Relaxed structures from a DFT study of interstitial H near the interface of HfO2 on In-terminated InP(001)

They can include metastable forms and reference structures, such as a clean host or a free molecule. Learned potentials proposed many of the starting structures, and made any amorphous part.

A periodic cell (H3Hf40In48O91P40, net moment 1 μB), relaxed in r2SCAN:
222
Lattice="11.8136 0 0 0 11.8136 0 -0.8021 0.7051 27.9106" pbc="T T T"
O 1.336 1.641 0.206
In 9.205 5.547 0.21
In 11.672 8.842 0.227
In 5.276 9.249 0.231
In 8.666 0.165 0.547
In 11.41 3.233 0.74
In 2.706 0.143 1.12
H 10.009 4.488 1.524
P 7.023 4.562 1.483
P 3.976 7.578 1.645
P 9.986 7.587 1.619
P 1.345 4.842 1.655
P 6.891 10.546 1.795
P 4.283 1.907 1.87
P 1.034 10.364 1.986
P 9.996 1.603 2.104
In 5.552 6.049 2.999
In 11.5 6.106 3.129
In 8.449 9.024 3.124
In 8.402 3.224 3.225
In 2.614 3.331 3.226
In 5.568 0.232 3.348
In 2.621 8.932 3.348
In 11.464 0.105 3.469
P 7.006 7.499 4.602
P 1.209 1.703 4.71
P 4.154 4.702 4.713
P 9.98 4.658 4.668
P 7.057 1.691 4.796
P 1.098 7.511 4.782
P 9.914 10.404 4.764
P 4.07 10.515 4.763
In 11.452 3.15 6.142
In 2.605 0.209 6.234
In 8.531 0.163 6.219
In 5.553 3.185 6.21
In 2.638 6.1 6.222
In 8.491 6.093 6.161
In 5.59 8.997 6.156
In 11.45 9.009 6.237
P 1.125 4.612 7.641
P 10.035 1.631 7.673
P 4.09 1.697 7.68
P 7.041 4.628 7.703
P 9.97 7.532 7.681
P 4.104 7.578 7.702
P 1.115 10.525 7.687
P 7.069 10.462 7.661
In 8.537 3.112 9.128
In 2.59 3.176 9.142
In 11.478 6.088 9.147
In 5.591 11.989 9.071
In 5.556 6.097 9.204
In 2.592 9.048 9.168
In 8.541 9.012 9.187
In 11.474 11.978 9.221
P 7.064 1.6 10.582
P 1.145 1.71 10.636
P 10.016 4.588 10.588
P 4.116 10.556 10.556
P 4.003 4.661 10.672
P 7.074 7.543 10.669
P 1.107 7.574 10.651
P 10.058 10.416 10.701
In 5.518 3.084 11.976
In 5.575 9.095 12.042
In 2.671 12.047 12.031
In -0.266 3.255 12.129
In 8.566 6.018 12.12
In 8.524 11.902 12.078
In 2.505 6.137 12.234
In -0.343 8.919 12.32
P 9.997 1.685 13.42
P 6.981 4.519 13.441
P 1.312 10.54 13.511
P 4.146 1.649 13.603
P 4.094 7.714 13.551
P 7.017 10.5 13.596
P 9.984 7.337 13.739
P 0.943 4.776 13.774
In 11.361 11.879 14.701
In 8.321 2.908 14.846
In 2.822 3.446 14.762
In 5.622 6.14 14.803
In 8.403 8.9 15.008
In 2.968 9.393 15.106
In 5.753 12.127 15.117
O 10.182 10.2 15.169
O 3.987 5.08 15.591
In 11.024 6.021 15.794
O 7.245 1.494 15.924
O 9.505 4.326 15.868
O 7.096 7.189 15.874
O 4.473 10.621 16.041
H 2.106 8.948 16.519
O -0.386 7.955 16.726
O 2.517 3.098 16.809
O -0.175 11.832 16.757
O 0.974 5.666 17.125
Hf 10.725 9.875 17.054
O 8.627 9.052 17.154
Hf 3.156 5.14 17.445
O 5.073 1.171 17.567
O 7.01 3.637 17.676
Hf 8.94 4.099 17.773
O 3.014 7.147 17.841
O 6.829 11.254 17.782
O 9.12 2.057 17.9
O -0.034 2.832 17.947
O 10.272 5.77 17.897
Hf 7.203 7.417 17.867
Hf 4.849 10.874 17.978
Hf 7.116 1.535 18.146
Hf 3.41 2.033 18.238
Hf 0.993 7.566 18.229
O 4.413 3.869 18.345
O 5.471 6.321 18.331
O 5.841 8.821 18.279
O 0.6 9.56 18.343
O 9.763 11.142 18.317
Hf 10.939 1.093 18.385
O 2.946 11.802 18.425
Hf 0.09 4.562 18.791
O 7.857 5.619 18.92
Hf 8.115 10.195 19.036
O 2.061 4.881 19.207
Hf 5.999 4.587 19.439
Hf 4.261 7.678 19.426
O 8.513 7.995 19.398
O 3.993 9.788 19.538
O 9.943 4.165 19.586
O 0.468 11.913 19.611
Hf 1.883 10.451 19.683
O 6.303 2.605 19.826
O -0.201 6.864 19.865
O 7.734 12.291 19.889
Hf 9.537 6.343 19.996
O 2.155 8.194 19.95
O 3.092 2.495 20.149
O 10.409 1.503 20.5
O 4.178 5.654 20.492
O 6.813 9.834 20.63
O 9.506 10.15 20.612
O 5.012 12.124 20.642
O 0.329 4.07 20.773
Hf 2.332 4.323 21.171
O 0.561 9.911 21.341
Hf 10.972 11.485 21.257
Hf 6.772 1.428 21.399
O 4.861 8.028 21.385
Hf 4.989 10.239 21.44
Hf 10.249 3.3 21.457
O 6.51 5.028 21.466
O 2.853 11.097 21.502
O 9.326 5.243 21.705
Hf 1.007 7.808 21.726
Hf 3.394 1.275 21.757
O 8.246 2.764 22.009
Hf 8.22 9.924 22.137
O 2 2.698 22.316
Hf 5.033 6.163 22.336
O 1.847 6 22.358
O 5.019 2.118 22.518
O 8.21 8.01 22.523
O 6.722 11.433 22.596
O 0.454 12.279 22.611
O 9.696 11.227 22.843
O -0.462 7.754 22.937
O 3.934 4.557 23.047
O 2.304 8.767 22.995
Hf 7.871 4.652 23.142
O -0.577 3.393 23.213
Hf 1.645 10.702 23.273
O 4.658 10.19 23.428
O 2.747 0.767 23.753
Hf 0.787 2.075 23.917
O 6.534 6.086 23.852
O 4.055 6.828 24.137
O 6.561 3.322 24.314
O 9.114 5.979 24.263
O 8.049 9.882 24.289
O -0.036 10.047 24.324
Hf 4.611 3.03 24.407
Hf 2.266 5.686 24.418
O 8.985 3.464 24.513
Hf 8.074 7.767 24.508
Hf 6.268 10.946 24.617
O 10.868 0.92 24.745
O 2.241 3.6 24.684
O 0.237 5.929 24.758
O 6.027 8.465 24.809
Hf 3.766 8.823 24.804
Hf 9.899 10.834 24.82
O 5.221 0.946 24.93
Hf -0.088 8.061 24.91
Hf 10.479 4.687 25.082
O 2.485 10.385 25.126
O 7.97 12.126 25.18
O 1.994 7.628 25.313
O 9.823 8.602 25.393
Hf 7.838 2.221 25.584
Hf 5.535 6.572 25.736
O -0.034 3.223 25.79
Hf 3.408 12.111 25.79
O 1.452 1.223 25.917
O 4.947 4.643 25.918
O 4.865 10.468 26.102
O 3.72 2.402 26.425
O 7.398 6.826 26.403
Hf -0.623 1.255 26.646
Hf 1.844 3.284 26.679
O 2.235 5.244 26.684
O 4.217 7.815 26.681
O 10.628 11.13 26.793
O 9.41 2.093 26.932
O 9.9 5.081 26.97
O 0.202 8.221 27.071
O 6.726 2.318 27.281
In 1.992 7.173 27.521
H 8.414 11.191 27.744
In 5.093 3.516 27.801
O 3.137 11.583 27.751

A periodic cell (H3Hf40In48O91P40, charge +1), relaxed in r2SCAN:
222
Lattice="11.8136 0 0 0 11.8136 0 -0.8021 0.7051 27.9106" pbc="T T T"
O 1.338 1.606 0.242
In 9.127 5.578 0.177
In 5.266 9.178 0.217
In 11.695 8.967 0.278
H 9.657 10.526 0.291
In 8.734 0.177 0.648
In 11.46 3.107 0.641
In 2.765 0.117 1.145
P 7.149 4.527 1.506
P 3.952 7.528 1.621
P 10.039 7.527 1.595
P 1.229 4.811 1.664
P 6.904 10.517 1.717
P 4.31 1.94 1.823
P 1.056 10.402 2.029
P 9.992 1.736 2.154
In 5.609 6.082 2.993
In 8.46 9.013 3.088
In 2.638 3.344 3.215
In 11.503 6.125 3.214
In 5.6 0.206 3.298
In 8.403 3.24 3.374
In 2.648 8.906 3.354
In 11.473 0.184 3.482
P 7.027 7.527 4.599
P 1.241 1.741 4.711
P 4.181 4.722 4.676
P 9.993 4.69 4.733
P 9.922 10.427 4.708
P 4.082 10.527 4.732
P 7.025 1.667 4.809
P 1.111 7.529 4.801
In 2.626 0.21 6.226
In 5.538 3.187 6.213
In 11.481 3.157 6.175
In 2.663 6.097 6.221
In 8.49 6.13 6.199
In 5.594 9.018 6.153
In 11.445 9.044 6.228
In 8.536 11.963 6.215
P 10.034 1.633 7.662
P 4.084 1.707 7.686
P 1.143 4.63 7.652
P 7.032 4.637 7.696
P 4.11 7.593 7.692
P 9.978 7.57 7.688
P 1.119 10.546 7.677
P 7.07 10.47 7.664
In 8.537 3.119 9.116
In 11.482 6.104 9.141
In 5.593 11.999 9.068
In 2.591 3.179 9.155
In 5.554 6.104 9.201
In 8.54 9.026 9.198
In 2.59 9.057 9.158
In 11.477 11.986 9.217
P 7.064 1.612 10.578
P 1.134 1.721 10.646
P 10.015 4.598 10.579
P 4.111 10.567 10.55
P 4.001 4.674 10.676
P 7.071 7.547 10.669
P 1.105 7.586 10.651
P 10.061 10.43 10.705
In 5.517 3.093 11.965
In 5.566 9.097 12.027
In 2.663 12.052 12.023
In -0.277 3.266 12.132
In 8.562 6.016 12.113
In 8.527 11.916 12.066
In 2.497 6.146 12.228
In -0.349 8.919 12.312
P 9.989 1.692 13.435
P 6.978 4.516 13.446
P 4.085 7.725 13.549
P 1.306 10.541 13.512
P 4.14 1.66 13.597
P 7.024 10.495 13.58
P 9.973 7.335 13.744
P 0.937 4.785 13.787
In 11.357 11.875 14.694
In 2.818 3.452 14.759
In 5.607 6.143 14.779
In 8.305 2.9 14.854
In 8.395 8.893 14.999
In 2.96 9.4 15.1
In 5.757 12.12 15.064
O 10.176 10.197 15.18
O 3.988 5.085 15.616
In 11.022 6.01 15.779
O 9.489 4.324 15.893
O 7.073 7.179 15.887
O 7.214 1.491 15.95
O 4.472 10.642 16.035
H 2.138 8.963 16.545
O -0.391 7.943 16.745
O 2.519 3.101 16.819
O -0.184 11.824 16.762
O 0.957 5.656 17.147
Hf 10.717 9.864 17.052
O 8.613 9.054 17.159
Hf 3.148 5.125 17.452
O 5.065 1.162 17.646
O 6.991 3.615 17.717
Hf 8.924 4.091 17.787
O 6.822 11.237 17.813
O 9.116 2.047 17.908
O 10.263 5.767 17.935
O 2.99 7.139 17.87
Hf 7.165 7.404 17.866
O -0.016 2.82 17.959
Hf 4.836 10.862 17.969
Hf 7.11 1.516 18.159
Hf 0.977 7.554 18.245
Hf 3.383 2.018 18.255
O 5.798 8.805 18.271
O 9.766 11.13 18.338
Hf 10.938 1.086 18.372
O 4.392 3.855 18.385
O 5.446 6.307 18.381
O 0.594 9.547 18.363
O 2.931 11.784 18.442
Hf 0.074 4.549 18.797
O 7.834 5.606 18.932
Hf 8.122 10.171 19.025
O 2.039 4.888 19.228
Hf 4.233 7.679 19.44
O 8.489 7.985 19.39
Hf 5.987 4.559 19.457
O 9.931 4.141 19.6
O 3.988 9.787 19.563
O 0.463 11.907 19.622
Hf 1.875 10.432 19.694
O 6.318 2.583 19.874
O -0.231 6.878 19.916
O 7.744 12.265 19.926
Hf 9.499 6.335 19.999
O 2.135 8.185 20.001
O 3.068 2.474 20.171
O 10.417 1.523 20.499
O 4.143 5.625 20.544
O 6.818 9.818 20.635
O 9.546 10.106 20.621
O 5.011 12.115 20.716
O 0.318 4.07 20.795
Hf 2.32 4.339 21.18
Hf 10.963 11.506 21.239
Hf 6.786 1.394 21.415
O 4.83 8.021 21.409
O 0.552 9.907 21.375
Hf 10.258 3.309 21.471
O 6.487 5.002 21.498
Hf 4.99 10.212 21.469
O 2.839 11.064 21.536
O 9.293 5.209 21.705
Hf 0.875 7.756 21.712
Hf 3.402 1.266 21.773
O 8.253 2.734 22.07
Hf 8.242 9.911 22.107
O 2.013 2.716 22.347
Hf 5.019 6.159 22.348
O 1.835 6 22.392
O 8.207 7.975 22.43
O 5.016 2.133 22.546
O 6.691 11.337 22.642
O 0.431 12.304 22.633
O 9.588 11.417 22.764
O -0.565 7.729 22.961
O 3.943 4.583 23.152
Hf 7.861 4.591 23.154
O -0.575 3.478 23.271
O 1.97 8.661 23.256
Hf 1.617 10.724 23.263
O 4.549 10.141 23.442
O 2.739 0.76 23.759
O 6.547 6.107 23.849
Hf 0.796 2.125 23.919
O 9.092 5.917 24.222
O 4.073 6.887 24.161
O 8.236 9.816 24.277
O -0.161 10.113 24.255
Hf 4.628 2.997 24.426
O 6.572 3.295 24.383
Hf 8.061 7.705 24.388
Hf 2.313 5.672 24.469
O 9.001 3.455 24.602
Hf 6.29 10.827 24.621
O 10.81 1.065 24.735
O 2.221 3.604 24.723
O 6.11 8.567 24.744
Hf 9.894 11.048 24.725
O 0.281 5.975 24.789
Hf 0.192 8.152 24.815
O 5.236 0.871 24.922
Hf 3.746 8.842 24.915
Hf 10.494 4.727 25.092
O 2.395 10.379 25.158
O 7.954 12.056 25.264
O 9.91 8.246 25.436
O 2.085 7.567 25.526
Hf 7.857 2.185 25.631
Hf 5.554 6.58 25.728
Hf 3.422 12.09 25.776
O 1.426 1.243 25.893
O -0.053 3.295 25.907
O 4.958 4.67 25.975
O 4.818 10.441 26.079
O 7.421 6.882 26.348
H 10.006 7.889 26.328
O 3.748 2.372 26.39
Hf -0.584 1.252 26.661
Hf 1.878 3.26 26.722
O 4.405 7.891 26.703
O 10.671 11.13 26.688
O 2.237 5.204 26.754
O 9.439 2.068 27.004
O 0.119 8.284 27.026
O 9.819 5.116 27.062
O 6.761 2.289 27.312
In 1.727 7.047 27.691
O 3.147 11.565 27.739
In 5.139 3.507 27.814

A periodic cell (H3Hf40In48O91P40, charge -1), relaxed in r2SCAN:
222
Lattice="11.8136 0 0 0 11.8136 0 -0.8021 0.7051 27.9106" pbc="T T T"
O 1.443 1.562 0.144
In 11.546 8.82 0.178
In 5.245 9.13 0.21
In 8.951 5.488 0.442
In 10.838 3.438 0.608
In 8.457 0.128 0.66
In 2.7 0.076 1.117
P 6.842 4.554 1.635
P 1.093 4.697 1.644
P 3.847 7.544 1.645
P 9.875 7.594 1.664
P 6.763 10.462 1.845
P 4.241 1.876 1.885
P 0.949 10.337 1.946
P 9.857 1.603 2.117
In 5.366 6.047 3.09
In 2.5 3.268 3.19
In 11.427 6.12 3.156
In 8.38 9.018 3.191
In 8.271 3.16 3.316
In 2.506 8.915 3.349
In 11.376 0.097 3.426
In 5.471 0.191 3.384
P 6.898 7.489 4.632
P 1.107 1.673 4.708
P 3.988 4.654 4.747
P 9.882 4.65 4.671
P 1.006 7.505 4.815
P 9.845 10.422 4.79
P 3.959 10.483 4.785
P 6.933 1.647 4.868
In 11.366 3.137 6.131
In 2.506 0.187 6.239
In 5.435 3.172 6.234
In 8.4 6.08 6.169
In 5.497 8.987 6.179
In 2.531 6.079 6.254
In 11.362 9.009 6.257
In 8.459 11.966 6.256
P 9.96 1.635 7.695
P 3.985 1.678 7.704
P 1.021 4.592 7.667
P 6.947 4.616 7.715
P 9.882 7.522 7.694
P 4.015 7.562 7.723
P 1.031 10.516 7.716
P 6.985 10.451 7.684
In 8.459 3.114 9.132
In 5.514 11.987 9.073
In 2.506 3.167 9.155
In 5.482 6.091 9.213
In 11.395 6.082 9.152
In 2.521 9.042 9.179
In 8.467 9.004 9.194
In 11.405 11.98 9.232
P 6.992 1.597 10.59
P 9.943 4.584 10.605
P 4.051 10.552 10.569
P 1.075 1.706 10.667
P 3.93 4.653 10.687
P 7.006 7.535 10.683
P 1.039 7.562 10.661
P 9.993 10.411 10.709
In 5.458 3.085 11.978
In 5.523 9.099 12.041
In 2.619 12.047 12.036
In -0.33 3.26 12.137
In 8.514 6.024 12.125
In 8.467 11.904 12.067
In 2.449 6.141 12.237
In 11.416 8.916 12.312
P 9.944 1.678 13.423
P 6.933 4.515 13.443
P 1.273 10.526 13.517
P 4.096 1.648 13.618
P 4.046 7.718 13.558
P 6.978 10.497 13.598
P 9.943 7.336 13.745
P 0.896 4.772 13.794
In 11.329 11.88 14.684
In 8.282 2.915 14.842
In 2.785 3.454 14.77
In 5.599 6.159 14.786
In 8.383 8.909 14.999
In 2.946 9.405 15.111
In 5.733 12.136 15.099
O 10.161 10.202 15.175
O 3.978 5.079 15.582
O 9.499 4.321 15.848
In 11.046 6.017 15.765
O 7.235 1.481 15.927
O 7.077 7.198 15.869
O 4.476 10.616 16.047
H 2.119 8.97 16.551
O -0.359 7.951 16.714
O -0.163 11.818 16.74
O 2.535 3.111 16.827
Hf 10.736 9.862 17.044
O 1.011 5.674 17.12
O 8.637 9.038 17.156
Hf 3.207 5.148 17.45
O 5.098 1.164 17.583
O 7.037 3.625 17.669
Hf 8.964 4.085 17.752
O 3.049 7.158 17.84
O 6.854 11.243 17.798
O 9.143 2.042 17.887
O -0.017 2.825 17.927
O 10.301 5.756 17.876
Hf 7.226 7.408 17.856
Hf 4.872 10.871 17.975
Hf 7.139 1.527 18.147
Hf 3.433 2.032 18.239
Hf 1.026 7.568 18.215
O 4.45 3.86 18.347
O 5.489 6.309 18.316
O 5.872 8.809 18.296
O 0.615 9.557 18.348
O 9.787 11.127 18.319
Hf 10.965 1.078 18.364
O 2.971 11.8 18.423
Hf 0.129 4.559 18.764
O 7.885 5.612 18.906
Hf 8.141 10.18 19.045
O 2.097 4.894 19.201
Hf 6.028 4.592 19.448
Hf 4.293 7.681 19.426
O 8.544 7.983 19.398
O 4.025 9.791 19.538
O 9.973 4.154 19.564
O 0.501 11.914 19.598
Hf 1.914 10.445 19.677
O 6.345 2.613 19.833
O -0.171 6.851 19.844
O 7.765 12.29 19.899
Hf 9.575 6.335 19.974
O 2.184 8.194 19.952
O 3.125 2.49 20.143
O 10.433 1.487 20.477
O 4.241 5.649 20.493
O 6.848 9.831 20.644
O 9.541 10.139 20.617
O 0.365 4.063 20.745
O 5.052 12.134 20.657
Hf 2.362 4.345 21.164
Hf 11.013 11.473 21.245
O 0.612 9.916 21.334
Hf 6.811 1.435 21.405
Hf 10.268 3.281 21.408
O 4.872 8.043 21.389
O 6.563 5.055 21.471
Hf 5.026 10.239 21.457
O 2.906 11.086 21.503
O 9.384 5.239 21.694
Hf 1.034 7.787 21.723
Hf 3.455 1.288 21.755
O 8.289 2.772 22.009
Hf 8.257 9.944 22.152
O 2.069 2.722 22.317
O 1.954 6.018 22.323
Hf 5.086 6.188 22.354
O 5.066 2.154 22.524
O 8.243 8.04 22.547
O 6.739 11.438 22.603
O 0.497 12.282 22.596
O 9.729 11.265 22.825
O -0.471 7.796 22.896
O -0.494 3.404 23.142
O 4.02 4.605 23.1
O 2.22 8.72 23.101
Hf 7.91 4.677 23.151
Hf 1.705 10.714 23.261
O 4.686 10.163 23.443
O 2.788 0.768 23.73
Hf 0.883 2.049 23.913
O 6.589 6.104 23.863
O 9.201 6.005 24.219
O 4.123 6.904 24.163
O 8.103 9.938 24.306
O 0.019 10.116 24.32
Hf 4.664 3.051 24.441
O 6.626 3.349 24.362
O 9.056 3.522 24.503
Hf 2.414 5.702 24.487
Hf 8.169 7.797 24.533
O 0.415 5.999 24.555
Hf 6.309 10.977 24.628
O 10.884 0.965 24.736
O 2.357 3.604 24.684
Hf 10.701 4.691 24.737
Hf 0.045 8.134 24.84
O 6.14 8.494 24.828
Hf 9.943 10.891 24.81
O 5.234 0.959 24.919
Hf 3.818 8.849 24.907
O 2.519 10.406 25.128
O 8.013 12.213 25.175
O 9.921 8.655 25.323
O 2.07 7.656 25.498
Hf 7.928 2.297 25.632
O 0.056 3.211 25.669
Hf 5.635 6.621 25.767
Hf 3.442 12.119 25.809
O 1.485 1.208 25.855
O 4.953 4.692 25.935
O 4.904 10.494 26.099
O 7.487 6.814 26.433
O 3.755 2.4 26.455
Hf -0.603 1.335 26.646
Hf 1.864 3.263 26.683
O 2.231 5.232 26.689
O 10.596 5.309 26.688
O 4.415 7.914 26.74
O 10.618 11.19 26.796
H 10.801 6.225 26.941
O 9.533 2.383 26.953
O -0.008 8.052 27.055
O 6.737 2.354 27.286
In 1.719 7.016 27.699
H 8.371 11.352 27.667
O 3.143 11.532 27.741
In 5.087 3.541 27.829

A periodic cell (H3Hf40In48O91P40, net moment 1 μB), relaxed in r2SCAN:
222
Lattice="11.8136 0 0 0 11.8136 0 -0.8021 0.7051 27.9106" pbc="T T T"
O 1.299 1.682 0.183
In 11.592 8.794 0.182
In 5.257 9.177 0.221
In 9.042 5.516 0.357
In 8.531 0.145 0.654
In 11.34 3.12 0.671
In 2.681 0.114 1.102
P 6.941 4.54 1.581
P 1.193 4.8 1.668
P 3.898 7.569 1.653
P 9.927 7.577 1.66
P 4.226 1.915 1.839
P 6.806 10.5 1.824
P 0.953 10.368 1.929
P 9.883 1.656 2.13
In 5.455 6.061 3.06
In 2.542 3.315 3.221
In 11.447 6.119 3.187
In 8.399 9.028 3.173
In 5.487 0.222 3.348
In 8.315 3.216 3.336
In 2.53 8.949 3.338
In 11.401 0.126 3.443
P 6.937 7.508 4.625
P 1.143 1.7 4.706
P 4.058 4.69 4.731
P 9.915 4.673 4.701
P 6.957 1.67 4.832
P 1.038 7.532 4.801
P 9.866 10.435 4.769
P 3.988 10.515 4.761
In 2.538 0.205 6.238
In 8.471 0.166 6.239
In 11.4 3.147 6.151
In 5.473 3.186 6.232
In 2.571 6.104 6.24
In 8.426 6.107 6.188
In 5.518 9.01 6.165
In 11.389 9.031 6.251
P 9.975 1.642 7.682
P 4.014 1.697 7.695
P 1.059 4.617 7.654
P 6.972 4.633 7.712
P 9.912 7.549 7.692
P 4.041 7.586 7.711
P 1.056 10.536 7.705
P 7.005 10.467 7.67
In 8.481 3.124 9.13
In 11.421 6.098 9.147
In 5.534 11.999 9.071
In 2.53 3.182 9.151
In 5.499 6.106 9.209
In 8.485 9.023 9.192
In 2.539 9.056 9.174
In 11.421 11.991 9.227
P 7.011 1.609 10.584
P 9.964 4.598 10.594
P 4.066 10.565 10.562
P 1.09 1.721 10.654
P 3.948 4.67 10.68
P 7.023 7.549 10.674
P 1.056 7.577 10.656
P 10.009 10.425 10.705
In 5.472 3.096 11.969
In 5.532 9.106 12.035
In 2.626 12.056 12.027
In -0.316 3.269 12.133
In 8.525 6.031 12.116
In 8.481 11.914 12.065
In 2.46 6.15 12.233
In 11.426 8.925 12.309
P 9.956 1.689 13.422
P 6.944 4.524 13.437
P 1.277 10.539 13.511
P 4.106 1.657 13.604
P 4.055 7.725 13.553
P 6.989 10.502 13.59
P 9.948 7.343 13.741
P 0.906 4.782 13.789
In 11.332 11.885 14.685
In 8.286 2.918 14.837
In 2.791 3.454 14.76
In 5.599 6.159 14.782
In 8.381 8.909 14.997
In 2.943 9.408 15.102
In 5.736 12.138 15.082
O 10.16 10.206 15.174
O 3.977 5.083 15.586
In 11.034 6.019 15.763
O 7.223 1.495 15.927
O 9.492 4.329 15.856
O 7.074 7.195 15.873
O 4.467 10.63 16.036
H 2.12 8.969 16.545
O -0.374 7.953 16.719
O -0.175 11.825 16.745
O 2.524 3.107 16.818
Hf 10.724 9.867 17.043
O 0.991 5.671 17.124
O 8.625 9.046 17.156
Hf 3.178 5.143 17.44
O 5.08 1.169 17.593
O 7.017 3.632 17.678
Hf 8.948 4.093 17.756
O 3.029 7.151 17.843
O 6.837 11.248 17.791
O 9.129 2.05 17.89
O -0.025 2.828 17.938
O 10.286 5.764 17.892
Hf 7.208 7.412 17.858
Hf 4.855 10.874 17.963
Hf 7.123 1.531 18.141
Hf 3.414 2.035 18.24
Hf 1.008 7.57 18.216
O 5.478 6.316 18.337
O 5.848 8.815 18.284
O 0.604 9.561 18.349
O 9.773 11.133 18.319
Hf 10.949 1.083 18.363
O 4.426 3.866 18.351
O 2.953 11.802 18.426
Hf 0.108 4.561 18.771
O 7.87 5.615 18.912
Hf 8.126 10.186 19.032
O 2.076 4.885 19.204
Hf 6.013 4.584 19.439
Hf 4.275 7.684 19.423
O 8.526 7.988 19.399
O 4.009 9.795 19.541
O 9.954 4.153 19.571
O 0.48 11.915 19.606
Hf 1.896 10.451 19.676
O 6.324 2.607 19.835
O -0.184 6.86 19.858
O 7.748 12.287 19.895
Hf 9.554 6.341 19.978
O 2.17 8.197 19.952
O 3.107 2.492 20.154
O 10.413 1.492 20.487
O 4.2 5.644 20.507
O 6.827 9.832 20.637
O 9.524 10.14 20.613
O 5.032 12.135 20.67
O 0.345 4.064 20.758
Hf 2.346 4.337 21.16
Hf 10.99 11.477 21.244
O 0.586 9.912 21.342
Hf 6.795 1.425 21.399
Hf 10.253 3.288 21.41
O 4.868 8.033 21.387
Hf 5.005 10.238 21.445
O 6.537 5.037 21.473
O 2.878 11.098 21.508
O 9.352 5.234 21.699
Hf 1.021 7.795 21.715
Hf 3.427 1.286 21.761
O 8.27 2.767 22.016
Hf 8.237 9.924 22.136
O 2.034 2.719 22.325
Hf 5.065 6.176 22.342
O 1.898 6.005 22.356
O 5.042 2.142 22.534
O 8.23 8.013 22.531
O 6.739 11.433 22.607
O 0.474 12.283 22.603
O 9.709 11.242 22.83
O -0.468 7.757 22.911
O 2.262 8.739 23.046
O 3.983 4.59 23.097
Hf 7.886 4.654 23.143
O -0.525 3.419 23.174
Hf 1.674 10.704 23.261
O 4.675 10.173 23.436
O 2.75 0.78 23.76
Hf 0.857 2.055 23.917
O 6.57 6.091 23.864
O 9.175 5.975 24.24
O 4.1 6.874 24.152
O 8.079 9.898 24.291
O -0.007 10.075 24.314
Hf 4.651 3.034 24.432
O 6.606 3.322 24.368
Hf 2.368 5.691 24.44
O 9.024 3.483 24.513
Hf 8.129 7.767 24.513
Hf 6.294 10.953 24.62
O 10.875 0.945 24.727
O 2.315 3.599 24.695
O 0.342 5.961 24.665
Hf 10.643 4.644 24.793
O 6.093 8.48 24.828
Hf 9.912 10.845 24.802
O 5.232 0.937 24.925
Hf -0.019 8.095 24.858
Hf 3.797 8.841 24.857
O 2.5 10.398 25.125
O 8.008 12.153 25.207
O 9.877 8.623 25.348
O 2.042 7.65 25.41
Hf 7.911 2.248 25.63
O 0.035 3.213 25.703
Hf 5.59 6.599 25.756
Hf 3.437 12.105 25.807
O 1.469 1.211 25.937
O 4.949 4.673 25.94
O 4.882 10.472 26.101
O 3.749 2.394 26.433
O 7.452 6.809 26.421
Hf -0.599 1.256 26.622
Hf 1.871 3.278 26.686
O 2.224 5.238 26.697
O 4.317 7.862 26.717
O 10.308 5.228 26.845
O 10.635 11.13 26.771
O 9.526 2.282 26.953
H 10.832 6.017 27.079
O 0.055 8.048 27.066
O 6.747 2.33 27.291
In 1.899 7.125 27.591
In 5.102 3.524 27.815
H 8.497 11.328 27.771
O 3.142 11.557 27.754
